Relaxed structures: Ge/GaP0.5Sb0.5 on GaAs(110)

Each layer is strained to the substrate's lattice, and an alloy is one quasirandom cell.

Bulk GaP0.5Sb0.5, strained in its (110) plane (16 Ga, 8 P and 8 Sb atoms), relaxed in r2SCAN+rVV10:
32
Lattice="7.9917 0 0 0 11.302 0 0 0 8.2554" pbc="T T T"
Ga 3.835 0.023 0.866
Ga 0.017 5.509 0.908
Ga 0.118 0.171 1.018
P 1.96 4.142 1
P 6.049 4.146 0.973
Ga 3.999 5.357 1.017
Sb 6.02 9.934 0.982
P 1.929 9.979 0.958
Ga 6.159 2.84 2.926
Ga 1.988 8.668 2.901
P 0.06 1.483 3.044
Sb 3.926 6.975 3.037
Sb 3.98 1.442 3.071
Ga 1.877 2.955 3.092
Sb 0.049 6.989 3.07
Ga 5.979 8.496 3.111
Ga 0.016 0.312 5.151
P 1.929 4.135 5.205
Sb 6.023 4.171 5.178
Ga 3.803 5.511 5.157
Sb 1.957 9.935 5.191
Sb 6.048 9.95 5.23
Ga 0.157 5.661 5.326
Ga 3.992 0.17 5.363
Ga 1.974 2.839 7.242
Ga 6.181 8.313 7.232
P 0.033 1.477 7.257
P 3.949 1.5 7.29
P 0.08 6.957 7.292
Sb 3.962 6.98 7.265
Ga 6.003 2.717 7.354
Ga 1.851 8.493 7.381

A superlattice of the two layers (32 Ga, 64 Ge, 16 P and 16 Sb atoms), relaxed in r2SCAN:
128
Lattice="7.9917 0 0 0 11.302 0 0 0 32.4982" pbc="T T T"
Ge 3.991 0.03 0.954
Ge 0.005 0.083 0.954
Ge 1.988 4.225 0.959
Ge 6.015 4.221 0.994
Ge 0.01 5.664 1.015
Ge 1.971 9.947 0.972
Ge 6.023 9.932 0.952
Ge 4 5.579 1.139
Ge 4.005 1.474 2.96
Ge 7.988 1.481 2.983
Ge 1.993 2.877 2.992
Ge 6.005 2.893 3.03
Ge 4.002 7.147 3.009
Ge 7.989 7.154 2.969
Ge 1.999 8.566 2.996
Ge 5.996 8.58 2.993
Ge 0.002 0.05 4.979
Ge 3.997 0.066 4.972
Ge 2.003 4.309 4.984
Ge 5.99 4.315 5.015
Ge 0.002 5.723 4.966
Ge 3.996 5.735 5.006
Ge 2.004 9.948 5.011
Ge 5.991 9.95 5.009
Ge 0.002 1.484 6.977
Ge 3.994 1.487 6.97
Ge 1.997 2.902 6.991
Ge 5.995 2.898 7.009
Ge 0.004 7.124 6.976
Ge 3.993 7.127 7.009
Ge 1.998 8.543 7.015
Ge 5.995 8.535 6.999
Ge 3.996 0.072 8.97
Ge 7.991 0.078 8.99
Ge 1.995 4.294 9.009
Ge 5.996 4.298 9.017
Ge 0.001 5.715 8.979
Ge 3.994 5.708 8.996
Ge 1.995 9.965 9.009
Ge 5.996 9.966 8.979
Ge 4 1.467 10.98
Ge 7.986 1.466 11.014
Ge 1.997 2.872 11.014
Ge 5.992 2.889 11.025
Ge 3.998 7.142 10.971
Ge 7.987 7.14 10.965
Ge 1.996 8.55 11.012
Ge 5.993 8.56 10.973
Ge 3.995 0.079 12.994
Ge 7.991 0.063 13.032
Ge 2.001 4.321 12.992
Ge 5.987 4.321 13.019
Ge 0.009 5.723 12.951
Ge 3.983 5.74 12.96
Ge 5.988 9.949 12.987
Ge 2.002 9.958 13.026
Ge 5.999 8.406 14.884
Ge 3.969 1.462 15.012
Ge 5.998 2.841 14.992
Ge 1.992 2.888 14.988
Ge 0.016 7.043 14.994
Ge 3.975 7.041 15.016
Ge 1.985 8.506 15.015
Ge 0.023 1.46 15.051
P 6.019 4.155 16.942
Ga 0.004 5.5 16.875
Ga 3.996 5.455 16.87
Ga 3.838 11.278 16.919
P 1.977 4.162 16.994
P 1.961 9.89 16.952
Sb 6.01 9.884 17.021
Ga 0.137 0.099 17.07
Ga 6.143 2.781 18.879
Ga 1.992 8.574 18.89
Sb 3.925 6.893 19.024
P 0.058 1.433 19.06
Sb 3.97 1.39 19.101
Ga 1.881 2.913 19.078
Sb 0.062 6.893 19.09
Ga 5.988 8.383 19.111
Ga 3.806 5.43 21.145
Ga 0.015 0.268 21.157
P 1.929 4.064 21.205
Sb 6.027 4.096 21.151
Sb 1.95 9.881 21.16
Sb 6.054 9.89 21.203
Ga 0.158 5.584 21.344
Ga 3.992 0.103 21.376
Ga 1.978 2.766 23.236
Sb 3.964 6.922 23.24
Ga 6.181 8.258 23.214
P 0.033 1.412 23.259
P 3.952 1.425 23.302
Ga 6.001 2.65 23.332
P 0.075 6.898 23.293
Ga 1.85 8.431 23.342
Ga 3.838 11.252 25.133
P 1.962 4.089 25.23
P 6.043 4.091 25.197
Ga 0.015 5.449 25.161
P 1.931 9.904 25.181
Sb 6.021 9.857 25.24
Ga 0.119 0.094 25.258
Ga 3.998 5.308 25.258
Ga 6.153 2.772 27.133
Ga 1.989 8.595 27.119
P 0.061 1.427 27.26
Sb 3.973 1.383 27.328
Ga 1.874 2.904 27.31
Sb 0.055 6.914 27.335
Sb 3.924 6.902 27.303
Ga 5.982 8.414 27.372
Ga 0.011 0.256 29.356
P 1.919 4.061 29.429
Sb 6.026 4.083 29.387
Ga 3.813 5.416 29.425
Sb 1.946 9.875 29.389
Sb 6.056 9.889 29.475
Ga 3.993 0.085 29.61
Ga 0.137 5.586 29.601
P 0.015 1.419 31.464
P 3.975 1.421 31.539
Ga 1.986 2.79 31.47
P 0.041 6.959 31.54
Sb 3.982 6.993 31.471
Ga 5.997 2.692 31.591
Ga 6.171 8.392 31.585
Ga 1.848 8.452 31.578
